Relaxed structures: Fm-3m LaMg3(100) on Cmcm Ta3N5(110)

2 cells of LaMg3(100) on 1 of Ta3N5(110), with [011] along [1-10]; the film is strained by +3.6% and −2.8% in the plane and +0.0% along its normal. The learned potential PET-MAD placed the film on the substrate, for up to three pairs of terminations. DFT then relaxed up to 6 Å on each side of the interface, with the rest of the substrate held and the rest of the film rigid, and the same atoms of each slab alone.

The interface (8 La, 24 Mg, 70 N and 42 Ta atoms), relaxed in r2SCAN+rVV10:
144
Lattice="5.4743 0 0 0 10.272 0 0 0 51.84" pbc="T T F"
N 0.017 5.902 6.547
N 0.022 9.509 6.55
N 0.725 2.568 6.851
Ta 0.86 7.705 7.084
Ta 1.366 0.642 7.269
Ta 1.364 4.5 7.268
N 2.422 6.398 7.391
N 2.427 9.009 7.386
N 3.303 3.927 7.746
N 3.302 1.212 7.75
Ta 4.069 5.758 8.027
Ta 4.071 9.65 8.028
Ta 4.644 2.568 8.303
N 5.16 7.705 8.575
N 0.367 0.751 8.837
N 0.366 4.384 8.836
N 3.914 5.898 10.142
N 3.913 9.512 10.141
N 4.569 2.568 10.397
Ta 4.955 7.702 10.601
Ta 0.092 0.607 10.829
Ta 0.092 4.526 10.829
N 0.919 6.36 11.182
N 0.922 9.046 11.182
N 1.83 1.224 11.449
N 1.83 3.912 11.449
Ta 2.659 5.753 11.763
Ta 2.659 9.655 11.763
Ta 3.265 2.568 11.992
N 3.649 7.704 12.137
N 4.333 0.757 12.396
N 4.333 4.379 12.396
N 2.53 5.893 13.785
N 2.53 9.515 13.785
N 3.214 2.568 14.043
Ta 3.597 7.704 14.189
Ta 4.203 0.617 14.418
Ta 4.203 4.519 14.418
N 5.033 6.36 14.732
N 5.033 9.048 14.732
N 0.459 1.224 15.072
N 0.459 3.912 15.072
Ta 1.289 5.753 15.386
Ta 1.289 9.655 15.386
Ta 1.895 2.568 15.616
N 2.278 7.704 15.761
N 2.962 0.757 16.019
N 2.962 4.379 16.019
N 1.159 5.893 17.408
N 1.159 9.515 17.408
N 1.843 2.568 17.667
Ta 2.226 7.704 17.812
Ta 2.832 0.617 18.041
Ta 2.832 4.519 18.041
N 3.662 6.36 18.355
N 3.662 9.048 18.355
N 4.563 1.224 18.696
N 4.563 3.912 18.696
Ta 5.392 5.753 19.01
Ta 5.392 9.655 19.01
Ta 0.524 2.568 19.239
N 0.907 7.704 19.384
N 1.591 0.757 19.643
N 1.591 4.379 19.643
N 5.263 5.893 21.032
N 5.263 9.515 21.032
N 0.472 2.568 21.29
Ta 0.856 7.704 21.435
Ta 1.462 0.617 21.665
Ta 1.462 4.519 21.665
N 2.291 6.36 21.978
N 2.291 9.048 21.978
N 3.192 1.224 22.319
N 3.192 3.912 22.319
Ta 4.021 5.753 22.633
Ta 4.021 9.655 22.633
Ta 4.627 2.568 22.862
N 5.011 7.704 23.007
N 0.221 0.757 23.266
N 0.221 4.379 23.266
N 3.892 5.893 24.655
N 3.892 9.515 24.655
N 4.576 2.568 24.914
Ta 4.959 7.704 25.059
Ta 0.091 0.617 25.288
Ta 0.091 4.519 25.288
N 0.918 6.362 25.593
N 0.918 9.046 25.592
N 1.829 1.217 25.897
N 1.829 3.919 25.897
Ta 2.66 5.779 26.226
Ta 2.66 9.629 26.226
Ta 3.241 2.568 26.438
N 3.61 7.704 26.628
N 4.326 0.755 26.931
N 4.326 4.38 26.931
N 2.418 5.863 28.251
N 2.418 9.544 28.251
N 3.023 2.568 28.473
Ta 3.339 7.704 28.761
Ta 4.05 0.552 28.949
Ta 4.051 4.583 28.949
N 4.827 6.369 29.474
N 4.827 9.038 29.474
N 0.234 1.265 29.762
N 0.234 3.87 29.763
Ta 1.23 5.69 29.822
Ta 1.229 9.717 29.822
Ta 1.815 2.567 29.982
N 1.931 7.703 30.228
N 2.794 0.798 30.601
N 2.793 4.337 30.601
La 5.183 7.703 31.72
La 4.502 2.567 31.782
Mg 2.213 0.087 32.518
Mg 2.214 5.047 32.519
Mg 1.851 2.567 34.044
Mg 4.982 5.154 34.108
Mg 2.396 7.702 34.12
Mg 4.982 10.251 34.108
Mg 4.876 2.567 35.989
La 2.255 5.134 35.979
Mg 5.031 7.703 36.018
La 2.255 10.271 35.979
Mg 4.983 5.135 37.791
Mg 4.983 10.271 37.791
Mg 2.246 2.566 37.922
Mg 2.246 7.702 37.922
La 4.984 2.567 39.724
Mg 2.247 5.135 39.724
La 4.984 7.702 39.724
Mg 2.247 10.271 39.724
Mg 2.251 2.568 41.461
Mg 2.251 7.704 41.461
Mg 4.985 5.134 41.616
Mg 4.985 10.27 41.616
Mg 4.982 2.562 43.408
La 2.246 5.135 43.376
Mg 4.982 7.698 43.408
La 2.246 10.271 43.376
Mg 4.978 5.131 45.3
Mg 4.978 10.267 45.3
Mg 2.249 2.563 45.397
Mg 2.249 7.699 45.397

The strained slab of Fm-3m LaMg3(100) alone (8 La and 24 Mg atoms), relaxed in r2SCAN+rVV10:
32
Lattice="5.4743 0 0 0 10.272 0 0 0 26.88" pbc="T T F"
La 4.978 2.561 6.82
La 4.98 7.698 6.821
Mg 2.236 5.128 7.033
Mg 2.243 10.264 7.033
Mg 2.241 2.561 8.692
Mg 2.244 7.697 8.693
Mg 4.974 5.129 8.791
Mg 4.979 10.266 8.792
Mg 4.977 2.561 10.599
La 2.238 5.129 10.62
Mg 4.979 7.697 10.599
La 2.24 10.265 10.621
Mg 4.977 5.129 12.398
Mg 4.977 10.265 12.398
Mg 2.239 2.561 12.528
Mg 2.239 7.697 12.528
La 4.977 2.561 14.331
Mg 2.24 5.13 14.331
La 4.977 7.697 14.331
Mg 2.24 10.266 14.331
Mg 2.244 2.563 16.068
Mg 2.244 7.699 16.068
Mg 4.979 5.129 16.223
Mg 4.979 10.265 16.223
Mg 4.976 2.557 18.015
La 2.24 5.13 17.983
Mg 4.976 7.693 18.015
La 2.24 10.266 17.983
Mg 4.972 5.126 19.907
Mg 4.972 10.262 19.907
Mg 2.242 2.558 20.004
Mg 2.242 7.694 20.004

The interface (8 La, 24 Mg, 70 N and 42 Ta atoms), relaxed in r2SCAN+rVV10:
144
Lattice="5.4743 0 0 0 10.272 0 0 0 51.84" pbc="T T F"
N 0.017 5.902 6.77
N 0.022 9.509 6.772
N 0.725 2.568 7.073
Ta 0.86 7.705 7.306
Ta 1.366 0.642 7.491
Ta 1.364 4.5 7.491
N 2.422 6.398 7.613
N 2.427 9.009 7.608
N 3.302 1.212 7.973
N 3.303 3.927 7.968
Ta 4.069 5.758 8.249
Ta 4.071 9.65 8.251
Ta 4.644 2.568 8.526
N 5.16 7.705 8.797
N 0.367 0.751 9.059
N 0.366 4.384 9.058
N 3.914 5.898 10.364
N 3.913 9.512 10.364
N 4.569 2.568 10.62
Ta 4.955 7.702 10.823
Ta 0.092 0.607 11.051
Ta 0.092 4.526 11.051
N 0.919 6.36 11.404
N 0.922 9.046 11.405
N 1.83 1.224 11.671
N 1.83 3.912 11.671
Ta 2.659 5.753 11.985
Ta 2.659 9.655 11.985
Ta 3.265 2.568 12.214
N 3.649 7.704 12.36
N 4.333 0.757 12.618
N 4.333 4.379 12.618
N 2.53 5.893 14.007
N 2.53 9.515 14.007
N 3.214 2.568 14.266
Ta 3.597 7.704 14.411
Ta 4.203 0.617 14.64
Ta 4.203 4.519 14.64
N 5.033 6.36 14.954
N 5.033 9.048 14.954
N 0.459 1.224 15.295
N 0.459 3.912 15.295
Ta 1.289 5.753 15.609
Ta 1.289 9.655 15.609
Ta 1.895 2.568 15.838
N 2.278 7.704 15.983
N 2.962 0.757 16.242
N 2.962 4.379 16.242
N 1.159 5.893 17.631
N 1.159 9.515 17.631
N 1.843 2.568 17.889
Ta 2.226 7.704 18.034
Ta 2.832 0.617 18.264
Ta 2.832 4.519 18.264
N 3.662 6.36 18.577
N 3.662 9.048 18.577
N 4.563 1.224 18.918
N 4.563 3.912 18.918
Ta 5.392 5.753 19.232
Ta 5.392 9.655 19.232
Ta 0.524 2.568 19.461
N 0.907 7.704 19.606
N 1.591 0.757 19.865
N 1.591 4.379 19.865
N 5.263 5.893 21.254
N 5.263 9.515 21.254
N 0.472 2.568 21.513
Ta 0.856 7.704 21.658
Ta 1.462 0.617 21.887
Ta 1.462 4.519 21.887
N 2.291 6.36 22.201
N 2.291 9.048 22.201
N 3.192 1.224 22.542
N 3.192 3.912 22.542
Ta 4.021 5.753 22.855
Ta 4.021 9.655 22.855
Ta 4.627 2.568 23.085
N 5.011 7.704 23.23
N 0.221 0.757 23.488
N 0.221 4.379 23.488
N 3.892 5.893 24.877
N 3.892 9.515 24.877
N 4.576 2.568 25.136
Ta 4.959 7.704 25.281
Ta 0.091 0.617 25.51
Ta 0.091 4.519 25.51
N 0.923 6.363 25.819
N 0.922 9.045 25.82
N 1.839 1.222 26.124
N 1.839 3.914 26.124
Ta 2.652 5.76 26.448
Ta 2.652 9.648 26.448
Ta 3.256 2.568 26.675
N 3.623 7.704 26.878
N 4.347 0.767 27.154
N 4.347 4.369 27.154
N 2.404 5.811 28.477
N 2.405 9.595 28.477
N 3.046 2.568 28.768
Ta 3.39 7.703 28.934
Ta 3.936 0.639 29.133
Ta 3.935 4.497 29.133
N 4.735 6.35 29.733
N 4.736 9.058 29.731
Ta 1.149 5.769 30.043
Ta 1.15 9.639 30.041
N 0.116 1.207 30.233
N 0.115 3.927 30.232
Ta 1.655 2.567 30.311
N 1.892 7.703 30.341
N 2.724 0.751 30.877
N 2.723 4.384 30.877
Mg 4.421 2.567 31.537
Mg 4.12 5.877 31.794
Mg 4.12 9.528 31.793
Mg 1.357 7.703 32.39
La 1.553 0.687 33.189
La 1.552 4.447 33.188
Mg 4.068 7.702 34.136
Mg 4.279 2.566 34.369
Mg 4.225 5.177 35.674
Mg 1.416 7.703 35.653
Mg 4.226 10.228 35.673
Mg 1.492 2.567 35.976
La 4.2 2.566 37.737
Mg 1.463 5.135 37.737
La 4.2 7.702 37.737
Mg 1.463 10.271 37.737
Mg 1.462 2.566 39.539
Mg 1.462 7.702 39.539
Mg 4.199 5.134 39.67
Mg 4.199 10.27 39.67
La 1.456 0 41.408
La 1.456 5.136 41.408
Mg 4.204 2.565 41.457
Mg 4.204 7.701 41.457
Mg 4.196 5.134 43.219
Mg 4.196 10.27 43.219
Mg 1.479 2.566 43.336
Mg 1.479 7.702 43.336
Mg 1.462 5.132 44.946
Mg 1.462 10.268 44.946
La 4.21 2.566 45.198
La 4.21 7.702 45.198

The strained slab of Fm-3m LaMg3(100) alone (8 La and 24 Mg atoms), relaxed in r2SCAN+rVV10:
32
Lattice="5.4743 0 0 0 10.272 0 0 0 26.88" pbc="T T F"
Mg 1.383 2.559 6.788
Mg 1.383 7.695 6.788
Mg 4.115 5.127 6.871
Mg 4.115 10.263 6.871
Mg 4.118 2.559 8.818
Mg 4.118 7.695 8.818
La 1.379 5.128 8.868
La 1.379 10.264 8.868
Mg 4.117 5.128 10.653
Mg 4.117 10.264 10.653
Mg 1.38 2.56 10.778
Mg 1.38 7.696 10.778
La 4.116 2.56 12.547
Mg 1.379 5.128 12.547
La 4.116 7.696 12.547
Mg 1.379 10.264 12.547
Mg 1.379 2.56 14.349
Mg 1.379 7.696 14.349
Mg 4.115 5.128 14.48
Mg 4.115 10.264 14.48
La 1.373 5.13 16.218
La 1.373 10.266 16.218
Mg 4.12 2.559 16.267
Mg 4.12 7.695 16.267
Mg 4.113 5.128 18.03
Mg 4.113 10.264 18.03
Mg 1.395 2.56 18.146
Mg 1.395 7.696 18.146
Mg 1.379 5.126 19.756
Mg 1.379 10.262 19.756
La 4.126 2.56 20.008
La 4.126 7.696 20.008
